Relaxed point defects in Ca2SeS (P3m1)

Each is one defect in a periodic cell, named by the atoms that it adds and removes. Nearby atoms may have rearranged, and its site needn't be the most stable one. Unless it was free, the lattice is the bulk crystal's, which may come from another functional.

One interstitial S atom (Ca90S46Se45, charge -2), relaxed in r2SCAN+rVV10:
181
Lattice="12.2101 0 0 6.105 10.5742 0 0 0 34.0176" pbc="T T T"
Ca 8.14 0.018 0.025
Ca 4.087 7.041 0.025
Ca 12.196 7.042 0.024
Ca 0.117 0.068 0.137
Ca 3.96 0.067 0.133
Ca 2.039 3.396 0.133
S 2.039 1.177 1.817
Se 8.14 2.346 1.797
Se 4.498 2.598 1.797
Se 11.783 2.589 1.801
Se 6.103 5.878 1.798
Se 10.178 5.877 1.798
Se 14.246 5.867 1.801
Se 8.136 8.909 1.802
Se 12.204 9.405 1.802
Se 16.284 9.403 1.8
Ca 0.113 0.064 3.471
Ca 3.96 0.066 3.475
Ca 2.037 3.396 3.475
Ca 8.14 0.017 3.568
Ca 6.2 3.58 3.631
Ca 10.079 3.58 3.63
Ca 8.14 6.938 3.63
Ca 4.084 7.041 3.567
Ca 12.195 7.041 3.569
Se 6.098 1.169 5.402
Se 10.178 1.168 5.404
Se 4.061 4.696 5.403
Se 12.217 4.695 5.401
Se 6.101 8.229 5.404
Se 10.175 8.232 5.401
Se 14.243 8.222 5.391
Se 2.033 1.173 5.491
Se 8.137 4.698 5.517
Ca 8.139 0.006 7.143
Ca 14.247 3.539 7.143
Ca 4.074 7.048 7.144
Ca 12.204 7.048 7.143
Ca 10.189 10.568 7.142
Ca 18.303 10.567 7.142
Ca 6.076 3.508 7.171
Ca 10.204 3.508 7.17
Ca 8.141 7.084 7.17
Se 4.068 2.348 9.006
Se 12.215 2.35 9.005
Se 8.141 2.35 8.999
Se 6.105 5.876 8.998
Se 10.178 5.877 8.998
Se 14.245 5.881 8.992
Se 8.142 9.405 9.006
Se 12.215 9.398 8.993
Se 16.276 9.398 8.994
Ca 6.105 3.525 10.749
Ca 10.172 3.525 10.748
Ca 14.245 3.527 10.743
Ca 4.068 7.048 10.742
Ca 8.139 7.046 10.748
Ca 12.21 7.05 10.741
Ca 10.178 10.573 10.744
Ca 14.243 10.573 10.742
Ca 18.311 10.573 10.743
Se 2.034 1.174 12.571
Se 6.105 1.174 12.572
Se 10.17 1.173 12.572
Se 4.069 4.7 12.573
Se 8.138 4.698 12.576
Se 12.208 4.701 12.571
Se 6.102 8.222 12.572
Se 10.175 8.221 12.571
Se 14.244 8.223 12.569
Ca 0 0.001 14.334
Ca 4.072 0 14.335
Ca 2.035 3.526 14.335
Ca 6.104 3.525 14.338
Ca 10.177 3.526 14.336
Ca 16.278 7.05 14.337
Ca 8.141 7.05 14.336
Ca 12.212 7.051 14.336
Ca 14.244 10.572 14.336
Se 4.07 2.351 16.089
Se 8.142 2.351 16.087
Se 12.21 2.352 16.088
Se 6.106 5.876 16.087
Se 10.177 5.875 16.087
Se 14.244 5.874 16.089
Se 8.141 9.399 16.088
Se 12.21 9.399 16.089
Se 16.281 9.401 16.087
Ca 2.035 1.176 17.815
Ca 6.108 1.175 17.816
Ca 10.177 1.176 17.816
Ca 4.072 4.704 17.816
Ca 8.142 4.702 17.818
Ca 12.212 4.702 17.818
Ca 6.105 8.226 17.816
Ca 10.178 8.225 17.818
Ca 14.247 8.226 17.815
S 0.003 0.001 19.434
S 4.07 0.003 19.434
S 8.142 0 19.438
S 2.038 3.525 19.435
S 6.105 3.525 19.435
S 10.177 3.525 19.436
S 8.141 7.053 19.436
S 12.214 7.052 19.438
S 16.28 7.052 19.438
Ca 4.072 2.351 21.066
Ca 8.141 2.352 21.063
Ca 12.213 2.35 21.064
Ca 6.107 5.874 21.062
Ca 10.176 5.875 21.062
Ca 14.247 5.873 21.065
Ca 8.142 9.403 21.065
Ca 12.209 9.403 21.065
Ca 16.285 9.403 21.065
S 2.036 1.177 22.671
S 6.109 1.178 22.667
S 10.176 1.179 22.667
S 4.074 4.702 22.667
S 8.142 4.702 22.669
S 12.21 4.701 22.667
S 6.108 8.223 22.667
S 10.176 8.223 22.667
S 14.247 8.226 22.663
Ca -0.001 -0.001 24.31
Ca 4.074 0 24.309
Ca 8.142 0 24.311
Ca 2.038 3.529 24.311
Ca 6.105 3.525 24.314
Ca 10.177 3.526 24.315
Ca 4.07 7.051 24.312
Ca 8.142 7.051 24.315
Ca 12.213 7.051 24.311
S 4.068 2.348 25.898
S 8.142 2.349 25.896
S 12.216 2.349 25.896
S 6.106 5.877 25.897
S 10.179 5.877 25.896
S 14.247 5.877 25.897
S 8.143 9.406 25.897
S 12.212 9.401 25.897
S 16.282 9.401 25.897
Ca 2.036 1.175 27.571
Ca 6.106 1.174 27.558
Ca 10.177 1.174 27.556
Ca 4.069 4.701 27.557
Ca 8.142 4.7 27.555
Ca 12.214 4.701 27.557
Ca 6.106 8.228 27.556
Ca 10.177 8.226 27.558
Ca 14.247 8.225 27.557
S 6.107 3.527 29.124
S 10.177 3.526 29.124
S 14.247 3.535 29.128
S 8.142 7.05 29.124
S 12.223 7.057 29.129
S 16.272 7.057 29.127
S 10.186 10.57 29.128
S 14.248 10.562 29.127
S 18.308 10.571 29.128
Ca 8.141 2.316 30.782
Ca 4.078 2.355 30.806
Ca 12.204 2.354 30.808
Ca 6.076 5.892 30.785
Ca 10.204 5.891 30.784
Ca 14.247 5.865 30.827
Ca 8.14 9.391 30.807
Ca 12.204 9.405 30.828
Ca 16.29 9.405 30.828
S 2.038 1.176 32.292
S 8.142 4.7 32.274
S 6.105 1.173 32.378
S 10.176 1.172 32.378
S 4.067 4.702 32.378
S 12.216 4.703 32.381
S 6.103 8.228 32.379
S 10.18 8.229 32.38
S 14.247 8.225 32.399
Ca 6.194 3.577 33.97
Ca 10.088 3.577 33.975
Ca 8.141 6.948 33.975

One interstitial S atom (Ca90S46Se45, charge -1, atomic moments summing to 0.6 μB), relaxed in r2SCAN+rVV10:
181
Lattice="12.2101 0 0 6.105 10.5742 0 0 0 34.0176" pbc="T T T"
Ca 8.131 0.012 0.021
Ca 4.079 7.039 0.019
Ca 12.198 7.044 0.014
Ca 0.063 0.032 0.067
Ca 3.993 0.034 0.075
Ca 2.026 3.467 0.054
S 2.257 1.397 1.817
Se 8.134 2.357 1.798
Se 11.805 2.41 1.8
Se 4.547 2.518 1.803
Se 14.24 5.845 1.804
Se 6.104 5.857 1.799
Se 10.177 5.867 1.799
Se 8.047 9.038 1.801
Se 12.186 9.395 1.803
Se 16.265 9.386 1.802
Ca 0.068 0.035 3.532
Ca 3.993 0.034 3.536
Ca 8.13 0.013 3.575
Ca 2.026 3.471 3.557
Ca 10.101 3.562 3.63
Ca 4.08 7.04 3.576
Ca 8.137 6.97 3.62
Ca 12.197 7.044 3.581
Ca 6.218 3.589 3.67
Se 6.095 1.173 5.397
Se 10.176 1.165 5.393
Se 4.067 4.693 5.396
Se 12.208 4.695 5.392
Se 6.101 8.229 5.39
Se 10.169 8.23 5.387
Se 14.241 8.221 5.379
Se 2.027 1.173 5.469
Se 8.153 4.708 5.489
Ca 8.137 0.002 7.158
Ca 6.087 3.512 7.193
Ca 10.198 3.507 7.187
Ca 14.246 3.534 7.17
Ca 4.071 7.049 7.159
Ca 8.139 7.081 7.184
Ca 12.205 7.05 7.158
Ca 10.184 10.571 7.165
Ca 18.303 10.568 7.169
Se 4.07 2.35 8.991
Se 8.142 2.349 8.984
Se 12.215 2.35 8.991
Se 6.105 5.877 8.982
Se 10.178 5.877 8.98
Se 14.245 5.88 8.978
Se 8.143 9.405 8.99
Se 12.213 9.398 8.979
Se 16.274 9.397 8.981
Ca 4.072 0 10.757
Ca 8.137 0 10.754
Ca 2.036 3.526 10.757
Ca 6.107 3.526 10.761
Ca 10.174 3.526 10.759
Ca 4.07 7.047 10.753
Ca 8.14 7.048 10.758
Ca 12.209 7.049 10.752
Ca 6.103 10.573 10.756
Se 2.033 1.174 12.561
Se 6.104 1.175 12.56
Se 10.172 1.173 12.56
Se 4.069 4.698 12.56
Se 8.139 4.699 12.561
Se 12.208 4.7 12.559
Se 6.103 8.222 12.56
Se 10.174 8.222 12.559
Se 14.244 8.223 12.556
Ca 0 0 14.341
Ca 4.072 -0.001 14.341
Ca 2.035 3.526 14.342
Ca 6.105 3.525 14.344
Ca 10.175 3.526 14.343
Ca 8.141 7.049 14.343
Ca 16.278 7.049 14.341
Ca 12.211 7.05 14.341
Ca 14.243 10.573 14.341
Se 4.07 2.35 16.081
Se 8.141 2.349 16.081
Se 12.211 2.351 16.08
Se 6.105 5.876 16.08
Se 10.177 5.876 16.081
Se 14.244 5.875 16.081
Se 8.142 9.4 16.079
Se 12.21 9.399 16.082
Se 16.28 9.4 16.08
Ca 2.034 1.175 17.817
Ca 6.107 1.175 17.817
Ca 10.178 1.176 17.817
Ca 4.071 4.702 17.817
Ca 8.142 4.701 17.816
Ca 12.212 4.7 17.818
Ca 6.107 8.226 17.816
Ca 10.176 8.226 17.819
Ca 14.247 8.225 17.817
S 0 0 19.435
S 4.071 0.002 19.435
S 8.142 0.001 19.435
S 2.037 3.525 19.435
S 6.106 3.526 19.434
S 10.176 3.526 19.436
S 8.141 7.05 19.436
S 4.072 7.052 19.436
S 12.212 7.051 19.436
Ca 4.071 2.351 21.061
Ca 8.14 2.351 21.06
Ca 12.212 2.35 21.059
Ca 6.106 5.874 21.061
Ca 10.176 5.875 21.061
Ca 14.247 5.874 21.061
Ca 8.141 9.401 21.06
Ca 12.211 9.401 21.061
Ca 16.282 9.401 21.062
S 2.036 1.176 22.674
S 6.106 1.176 22.674
S 10.177 1.178 22.673
S 4.071 4.7 22.674
S 8.141 4.7 22.674
S 12.21 4.699 22.673
S 6.108 8.225 22.673
S 10.175 8.225 22.673
S 14.246 8.225 22.672
Ca 0 0 24.304
Ca 4.071 0.001 24.304
Ca 8.141 0.001 24.303
Ca 2.036 3.526 24.304
Ca 6.106 3.525 24.306
Ca 10.175 3.526 24.306
Ca 4.071 7.05 24.303
Ca 8.141 7.049 24.306
Ca 12.21 7.05 24.302
S 4.069 2.349 25.91
S 8.14 2.349 25.911
S 12.212 2.349 25.909
S 6.104 5.876 25.912
S 10.178 5.877 25.91
S 14.246 5.877 25.907
S 8.141 9.401 25.909
S 12.212 9.399 25.907
S 16.28 9.399 25.908
Ca 6.103 1.171 27.546
Ca 10.177 1.172 27.545
Ca 4.066 4.699 27.545
Ca 8.142 4.7 27.544
Ca 12.213 4.7 27.545
Ca 6.104 8.228 27.545
Ca 10.177 8.227 27.545
Ca 14.245 8.224 27.546
Ca 2.033 1.174 27.553
S 6.106 3.526 29.142
S 10.176 3.526 29.141
S 14.243 3.531 29.144
S 8.141 7.051 29.141
S 12.219 7.055 29.147
S 16.272 7.053 29.144
S 10.179 10.57 29.144
S 14.244 10.565 29.143
S 18.308 10.57 29.144
Ca 4.072 2.349 30.783
Ca 8.142 2.322 30.768
Ca 12.202 2.35 30.786
Ca 6.084 5.89 30.768
Ca 10.198 5.891 30.769
Ca 14.246 5.868 30.804
Ca 8.138 9.393 30.787
Ca 12.204 9.404 30.807
Ca 16.281 9.4 30.803
S 2.03 1.173 32.317
S 8.153 4.709 32.307
S 6.101 1.174 32.387
S 10.173 1.167 32.39
S 4.07 4.698 32.39
S 12.208 4.7 32.394
S 6.1 8.226 32.392
S 10.173 8.227 32.398
S 14.243 8.222 32.41
Ca 6.205 3.583 33.938
Ca 10.108 3.558 33.978
Ca 8.137 6.977 33.988

One interstitial Se atom (Ca90S45Se46, charge -2), loosely relaxed in r2SCAN+rVV10:
181
Lattice="12.2101 0 0 6.105 10.5742 0 0 0 34.0176" pbc="T T T"
Ca 8.142 0.02 0.022
Ca 4.089 7.041 0.023
Ca 12.195 7.04 0.019
Ca 0.076 0.045 0.106
Ca 4.005 0.045 0.092
Ca 2.04 3.447 0.089
Se 2.062 1.194 1.812
Se 8.139 2.344 1.796
Se 4.536 2.614 1.793
Se 11.748 2.57 1.797
Se 6.101 5.877 1.797
Se 10.179 5.877 1.798
Se 14.242 5.868 1.801
Se 8.103 8.892 1.797
Se 12.205 9.4 1.8
Se 16.272 9.395 1.801
Ca 0.076 0.045 3.497
Ca 4.003 0.046 3.514
Ca 2.039 3.444 3.515
Ca 8.139 0.02 3.57
Ca 6.206 3.583 3.635
Ca 10.076 3.581 3.631
Ca 8.139 6.935 3.631
Ca 4.087 7.039 3.57
Ca 12.192 7.041 3.572
Se 6.102 1.172 5.411
Se 10.177 1.169 5.408
Se 4.064 4.697 5.409
Se 12.215 4.697 5.405
Se 6.102 8.231 5.407
Se 10.174 8.23 5.405
Se 14.242 8.222 5.39
Se 2.032 1.173 5.502
Se 8.139 4.698 5.519
Ca 8.141 0.003 7.154
Ca 6.078 3.51 7.184
Ca 10.203 3.509 7.182
Ca 14.247 3.534 7.161
Ca 12.207 7.049 7.154
Ca 4.073 7.05 7.153
Ca 8.139 7.082 7.181
Ca 10.185 10.572 7.16
Ca 18.307 10.571 7.16
Se 8.141 2.35 9.002
Se 4.07 2.351 9.011
Se 12.213 2.352 9.011
Se 6.104 5.878 9.002
Se 10.178 5.877 9.001
Se 14.246 5.881 8.996
Se 8.142 9.403 9.011
Se 12.216 9.399 8.996
Se 16.277 9.399 8.998
Ca 4.072 -0.001 10.755
Ca 8.139 -0.001 10.753
Ca 12.208 0 10.755
Ca 6.106 3.526 10.76
Ca 10.173 3.527 10.759
Ca 14.245 3.526 10.755
Ca 4.069 7.049 10.753
Ca 8.14 7.047 10.759
Ca 12.209 7.05 10.752
Se 2.035 1.173 12.574
Se 6.104 1.174 12.574
Se 10.171 1.175 12.574
Se 4.068 4.699 12.574
Se 8.138 4.698 12.577
Se 12.21 4.701 12.573
Se 6.104 8.223 12.574
Se 10.175 8.224 12.573
Se 14.242 8.222 12.572
Ca 0 0.001 14.342
Ca 4.072 0 14.344
Ca 8.139 -0.001 14.343
Ca 2.034 3.525 14.343
Ca 6.104 3.525 14.345
Ca 10.177 3.526 14.344
Ca 4.069 7.05 14.342
Ca 8.142 7.049 14.344
Ca 12.21 7.05 14.343
Se 4.07 2.351 16.087
Se 8.142 2.35 16.087
Se 12.21 2.351 16.087
Se 6.105 5.877 16.087
Se 10.177 5.876 16.088
Se 14.245 5.876 16.087
Se 8.14 9.4 16.086
Se 12.212 9.399 16.087
Se 16.28 9.4 16.086
Ca 2.036 1.176 17.816
Ca 6.106 1.175 17.817
Ca 10.178 1.175 17.818
Ca 4.071 4.701 17.819
Ca 8.142 4.702 17.817
Ca 12.212 4.701 17.819
Ca 6.106 8.227 17.819
Ca 10.177 8.226 17.819
Ca 14.247 8.226 17.82
S 0.003 0.002 19.434
S 4.07 0.002 19.434
S 8.142 0.003 19.434
S 2.037 3.525 19.434
S 6.108 3.525 19.433
S 10.176 3.526 19.433
S 4.072 7.051 19.435
S 8.142 7.051 19.434
S 12.211 7.051 19.435
Ca 4.072 2.352 21.062
Ca 8.142 2.352 21.063
Ca 12.21 2.351 21.061
Ca 6.107 5.875 21.061
Ca 10.176 5.874 21.062
Ca 14.247 5.874 21.061
Ca 8.141 9.4 21.062
Ca 12.212 9.401 21.061
Ca 16.283 9.401 21.06
S 2.037 1.177 22.667
S 6.106 1.176 22.667
S 10.178 1.175 22.669
S 4.073 4.701 22.668
S 8.141 4.702 22.67
S 12.213 4.7 22.668
S 6.106 8.225 22.668
S 10.177 8.225 22.667
S 14.248 8.226 22.667
Ca 0.003 0.001 24.306
Ca 4.071 0.001 24.306
Ca 8.14 0.002 24.305
Ca 2.037 3.525 24.306
Ca 6.106 3.524 24.307
Ca 10.177 3.526 24.305
Ca 4.072 7.049 24.306
Ca 8.142 7.052 24.306
Ca 12.211 7.05 24.304
S 4.071 2.349 25.9
S 8.143 2.351 25.899
S 12.212 2.35 25.899
S 6.108 5.875 25.899
S 10.177 5.875 25.898
S 14.246 5.876 25.894
S 8.142 9.401 25.899
S 12.213 9.399 25.895
S 16.281 9.4 25.894
Ca 6.107 1.172 27.546
Ca 10.177 1.172 27.548
Ca 4.067 4.703 27.545
Ca 8.143 4.7 27.549
Ca 12.215 4.702 27.547
Ca 6.103 8.228 27.545
Ca 10.179 8.227 27.546
Ca 14.247 8.224 27.545
Ca 2.036 1.175 27.555
S 6.104 3.525 29.122
S 10.18 3.525 29.124
S 14.247 3.533 29.125
S 8.142 7.053 29.123
S 12.222 7.057 29.127
S 16.272 7.056 29.128
S 10.185 10.57 29.125
S 14.246 10.561 29.125
S 18.31 10.57 29.125
Ca 8.141 2.318 30.768
Ca 4.074 2.352 30.794
Ca 12.207 2.351 30.794
Ca 6.081 5.89 30.772
Ca 10.202 5.891 30.773
Ca 14.244 5.867 30.809
Ca 8.14 9.395 30.794
Ca 12.206 9.403 30.811
Ca 16.287 9.405 30.812
S 2.035 1.174 32.282
S 8.146 4.7 32.276
S 6.11 1.171 32.373
S 10.174 1.173 32.375
S 4.068 4.706 32.373
S 12.214 4.702 32.38
S 6.101 8.226 32.374
S 10.18 8.228 32.381
S 14.247 8.224 32.399
Ca 6.196 3.58 33.963
Ca 10.085 3.575 33.973
Ca 8.138 6.945 33.971

One interstitial Ca atom (Ca91S45Se45, charge +2), loosely relaxed in r2SCAN+rVV10:
181
Lattice="12.2101 0 0 6.105 10.5742 0 0 0 34.0176" pbc="T T T"
Se 4.227 2.44 1.76
Se 8.143 2.352 1.806
Se 12.059 2.431 1.761
Se 6.108 5.877 1.807
Se 10.177 5.876 1.806
Se 14.246 5.922 1.782
Se 8.136 9.231 1.764
Se 12.251 9.378 1.782
Se 16.242 9.379 1.781
Ca 2.041 1.181 2.391
Ca 8.142 0.017 3.603
Ca 6.168 3.56 3.639
Ca 10.12 3.559 3.638
Ca 4.086 7.043 3.602
Ca 8.143 6.985 3.638
Ca 12.194 7.041 3.603
Ca 14.249 3.895 3.746
Ca 10.497 10.393 3.745
Ca 18.002 10.392 3.739
Se 2.036 1.174 5.186
Se 6.141 1.201 5.434
Se 10.141 1.199 5.435
Se 4.113 4.716 5.434
Se 8.141 4.699 5.437
Se 12.172 4.717 5.433
Se 6.11 8.18 5.435
Se 10.172 8.182 5.433
Se 14.243 8.222 5.367
Ca 14.247 3.535 7.25
Ca 12.225 7.057 7.243
Ca 16.267 7.056 7.244
Ca 10.187 10.569 7.25
Ca 14.245 10.558 7.244
Ca 18.306 10.568 7.249
Ca 6.122 3.533 7.266
Ca 10.162 3.534 7.263
Ca 8.143 7.032 7.263
Se 4.062 2.345 8.968
Se 8.145 2.345 9
Se 12.225 2.346 8.966
Se 6.104 5.88 9
Se 10.185 5.88 8.999
Se 14.248 5.872 8.987
Se 8.144 9.414 8.966
Se 12.21 9.403 8.988
Se 16.286 9.403 8.988
Ca 0.003 0.001 10.819
Ca 4.073 0.001 10.819
Ca 8.141 0 10.82
Ca 2.037 3.527 10.819
Ca 6.107 3.526 10.821
Ca 10.178 3.527 10.821
Ca 4.071 7.05 10.819
Ca 8.144 7.05 10.821
Ca 12.212 7.05 10.82
Se 2.035 1.174 12.565
Se 6.102 1.173 12.568
Se 10.176 1.173 12.567
Se 4.068 4.697 12.568
Se 8.139 4.698 12.571
Se 12.212 4.697 12.569
Se 6.105 8.225 12.567
Se 10.175 8.226 12.569
Se 14.244 8.223 12.57
Ca 0.001 0 14.387
Ca 4.069 0.001 14.388
Ca 8.139 0 14.387
Ca 2.035 3.523 14.388
Ca 6.103 3.523 14.386
Ca 10.175 3.523 14.387
Ca 4.07 7.048 14.387
Ca 8.139 7.049 14.386
Ca 12.209 7.049 14.387
Se 4.071 2.35 16.096
Se 8.14 2.351 16.094
Se 12.21 2.351 16.095
Se 6.106 5.874 16.094
Se 10.175 5.874 16.094
Se 14.245 5.875 16.094
Se 8.141 9.399 16.095
Se 12.21 9.399 16.094
Se 16.28 9.399 16.093
Ca 2.034 1.175 17.837
Ca 6.106 1.173 17.838
Ca 10.176 1.173 17.839
Ca 4.069 4.702 17.838
Ca 8.142 4.701 17.839
Ca 12.211 4.701 17.84
Ca 6.104 8.226 17.838
Ca 10.177 8.224 17.84
Ca 14.246 8.225 17.839
S 0.002 0.001 19.447
S 4.069 0.002 19.446
S 8.141 0 19.448
S 2.035 3.523 19.446
S 6.105 3.525 19.444
S 10.176 3.524 19.445
S 4.07 7.05 19.448
S 8.139 7.051 19.446
S 12.211 7.05 19.449
Ca 4.072 2.351 21.06
Ca 8.139 2.352 21.059
Ca 12.209 2.351 21.061
Ca 6.106 5.873 21.06
Ca 10.173 5.874 21.059
Ca 14.246 5.872 21.06
Ca 8.14 9.399 21.061
Ca 12.208 9.402 21.06
Ca 16.282 9.401 21.06
S 2.035 1.176 22.683
S 6.106 1.176 22.685
S 10.173 1.176 22.685
S 4.071 4.701 22.685
S 8.14 4.7 22.686
S 12.209 4.701 22.684
S 6.105 8.223 22.685
S 10.175 8.223 22.684
S 14.245 8.224 22.683
Ca 0.001 0.001 24.279
Ca 4.07 0.001 24.279
Ca 8.14 0 24.281
Ca 2.035 3.525 24.279
Ca 6.105 3.525 24.282
Ca 10.176 3.526 24.282
Ca 4.07 7.05 24.281
Ca 8.141 7.05 24.282
Ca 12.21 7.05 24.282
S 4.067 2.349 25.922
S 8.14 2.35 25.923
S 12.213 2.349 25.922
S 6.105 5.876 25.923
S 10.176 5.875 25.923
S 14.245 5.872 25.921
S 8.14 9.403 25.922
S 12.207 9.401 25.921
S 16.283 9.401 25.921
Ca 2.035 1.176 27.513
Ca 6.102 1.175 27.504
Ca 10.181 1.175 27.504
Ca 4.068 4.698 27.505
Ca 8.141 4.701 27.504
Ca 12.214 4.697 27.504
Ca 6.108 8.231 27.505
Ca 10.174 8.23 27.504
Ca 14.246 8.226 27.494
S 0.006 0.005 29.18
S 4.064 0.004 29.18
S 2.035 3.518 29.18
S 6.097 3.521 29.157
S 10.184 3.521 29.157
S 8.141 7.06 29.157
S 12.214 7.053 29.151
S 16.277 7.053 29.15
S 14.245 10.571 29.15
Ca 8.141 2.347 30.706
Ca 4.072 2.352 30.75
Ca 6.102 5.879 30.706
Ca 10.18 5.878 30.707
Ca 14.246 5.89 30.725
Ca 12.224 9.394 30.726
Ca 16.269 9.394 30.726
Ca 12.21 2.351 30.751
Ca 8.14 9.401 30.75
S 8.141 4.701 32.347
S 6.123 1.186 32.39
S 10.156 1.185 32.391
S 4.088 4.712 32.391
S 12.193 4.711 32.392
S 6.104 8.205 32.391
S 10.175 8.206 32.391
S 14.245 8.225 32.405
S 2.036 1.176 32.535
Ca 6.174 3.565 33.95
Ca 14.246 3.654 33.913
Ca 10.287 10.513 33.914
Ca 18.205 10.512 33.915
Ca 8.14 0.014 33.977
Ca 10.111 3.564 33.951
Ca 4.082 7.044 33.977
Ca 8.141 6.977 33.952
Ca 12.199 7.044 33.976

S in place of one Ca atom (Ca89S46Se45, charge +2), relaxed in r2SCAN+rVV10:
180
Lattice="12.2101 0 0 6.105 10.5742 0 0 0 34.0176" pbc="T T T"
Ca 6.105 3.524 0.011
Se 12.211 2.345 1.844
Se 10.177 5.876 1.822
Se 14.24 5.875 1.822
Se 8.136 9.404 1.843
Se 12.209 9.394 1.822
Se 16.286 9.404 1.842
Se 4.046 2.337 1.863
Se 8.165 2.335 1.862
Se 6.105 5.902 1.862
Ca 6.104 3.522 3.574
Ca 10.199 3.555 3.575
Ca 14.216 3.556 3.574
Ca 12.206 7.045 3.582
Ca 8.179 7.055 3.574
Ca 16.234 7.056 3.571
Ca 10.188 10.532 3.572
Ca 14.227 10.53 3.57
Ca 18.312 10.571 3.571
Se 6.103 1.178 5.379
Se 4.074 4.695 5.38
Se 8.134 4.696 5.38
Se 12.208 4.694 5.402
Se 10.173 8.224 5.401
Se 14.237 8.219 5.399
Se 1.883 1.085 5.591
Se 10.32 1.081 5.582
Se 6.098 8.394 5.577
S 0.005 0.004 7.18
Ca 4.115 0.002 7.18
Ca 6.109 3.525 7.181
Ca 2.06 3.561 7.179
Ca 10.156 3.555 7.177
Ca 8.157 7.02 7.176
Ca 12.207 7.046 7.174
Ca 16.257 7.017 7.176
Ca 14.203 10.571 7.178
Se 12.218 2.17 8.77
Se 7.991 9.497 8.772
Se 16.43 9.489 8.773
Se 4.078 2.356 8.959
Se 8.143 2.351 8.956
Se 6.107 5.877 8.956
Se 10.18 5.877 8.977
Se 14.24 5.879 8.979
Se 12.212 9.392 8.979
Ca 0 0 10.788
Ca 4.089 0.045 10.787
Ca 8.128 0.04 10.784
Ca 2.083 3.519 10.789
Ca 6.109 3.526 10.776
Ca 10.133 3.519 10.785
Ca 4.098 7.022 10.783
Ca 8.115 7.018 10.784
Ca 12.21 7.049 10.785
Se 2.028 1.169 12.516
Se 6.106 1.178 12.538
Se 10.179 1.17 12.517
Se 4.075 4.699 12.538
Se 8.135 4.697 12.539
Se 12.209 4.668 12.495
Se 6.104 8.229 12.517
Se 10.149 8.24 12.496
Se 14.267 8.238 12.496
Ca 12.209 7.048 14.344
Ca 2.033 3.522 14.369
Ca 6.104 3.523 14.377
Ca 10.175 3.522 14.369
Ca 8.14 7.05 14.368
Ca 16.277 7.051 14.368
Ca 6.103 10.572 14.373
Ca 10.173 10.573 14.37
Ca 14.245 10.571 14.369
Se 4.067 2.348 16.063
Se 8.144 2.347 16.063
Se 12.21 2.35 16.064
Se 6.104 5.878 16.064
Se 10.182 5.878 16.053
Se 14.238 5.877 16.053
Se 8.14 9.399 16.063
Se 12.21 9.391 16.054
Se 16.28 9.399 16.064
Ca 2.036 1.174 17.837
Ca 6.104 1.173 17.832
Ca 10.174 1.174 17.837
Ca 4.067 4.7 17.833
Ca 8.143 4.7 17.832
Ca 12.209 4.702 17.835
Ca 6.104 8.225 17.837
Ca 10.176 8.222 17.834
Ca 14.243 8.223 17.834
S 0 0.001 19.428
S 6.106 3.525 19.425
S 10.176 3.525 19.426
S 14.243 3.526 19.427
S 8.141 7.049 19.427
S 16.278 7.049 19.426
S 12.21 7.051 19.428
S 10.177 10.572 19.427
S 14.242 10.572 19.427
Ca 4.069 2.349 21.068
Ca 8.14 2.349 21.069
Ca 12.209 2.349 21.073
Ca 6.104 5.874 21.07
Ca 10.175 5.873 21.071
Ca 14.245 5.873 21.071
Ca 8.139 9.399 21.07
Ca 12.21 9.399 21.074
Ca 16.28 9.399 21.07
S 2.036 1.175 22.681
S 6.104 1.177 22.678
S 10.174 1.174 22.681
S 4.07 4.698 22.679
S 8.139 4.699 22.678
S 12.21 4.7 22.68
S 6.105 8.224 22.681
S 10.173 8.223 22.68
S 14.246 8.224 22.68
Ca 0 0.001 24.305
Ca 4.073 0 24.304
Ca 8.137 0 24.304
Ca 2.034 3.526 24.305
Ca 6.106 3.525 24.305
Ca 10.174 3.526 24.304
Ca 4.069 7.048 24.304
Ca 8.14 7.047 24.305
Ca 12.21 7.05 24.305
S 4.069 2.35 25.929
S 8.141 2.349 25.93
S 12.209 2.351 25.929
S 6.104 5.875 25.929
S 10.176 5.875 25.931
S 14.245 5.875 25.931
S 8.141 9.399 25.928
S 12.21 9.398 25.931
S 16.279 9.399 25.929
Ca 2.034 1.175 27.537
Ca 6.105 1.174 27.536
Ca 10.177 1.175 27.539
Ca 4.071 4.701 27.538
Ca 8.139 4.701 27.536
Ca 12.211 4.699 27.54
Ca 6.106 8.224 27.537
Ca 10.176 8.225 27.54
Ca 14.244 8.224 27.54
S 4.07 0.003 29.181
S 8.139 0.002 29.18
S 2.038 3.524 29.181
S 6.106 3.523 29.178
S 10.172 3.526 29.18
S 4.071 7.049 29.181
S 8.14 7.048 29.181
S 12.209 7.048 29.183
S 6.105 10.572 29.18
Ca 4.074 2.353 30.773
Ca 8.138 2.352 30.772
Ca 12.209 2.351 30.767
Ca 6.105 5.87 30.77
Ca 10.174 5.874 30.774
Ca 14.247 5.873 30.772
Ca 8.141 9.399 30.769
Ca 12.21 9.401 30.77
Ca 16.279 9.401 30.769
S 2.034 1.175 32.43
S 6.105 1.181 32.44
S 10.175 1.175 32.432
S 4.076 4.697 32.442
S 8.133 4.696 32.441
S 12.21 4.695 32.43
S 6.104 8.223 32.43
S 10.173 8.227 32.43
S 14.246 8.226 32.429
Ca 0.001 0 34.002
Ca 4.068 0.002 34.006
Ca 8.142 0.001 34.005
Ca 2.036 3.523 34.006
Ca 10.176 3.523 34.006
Ca 12.21 7.048 33.999
Ca 4.07 7.051 34.006
Ca 8.139 7.051 34.007
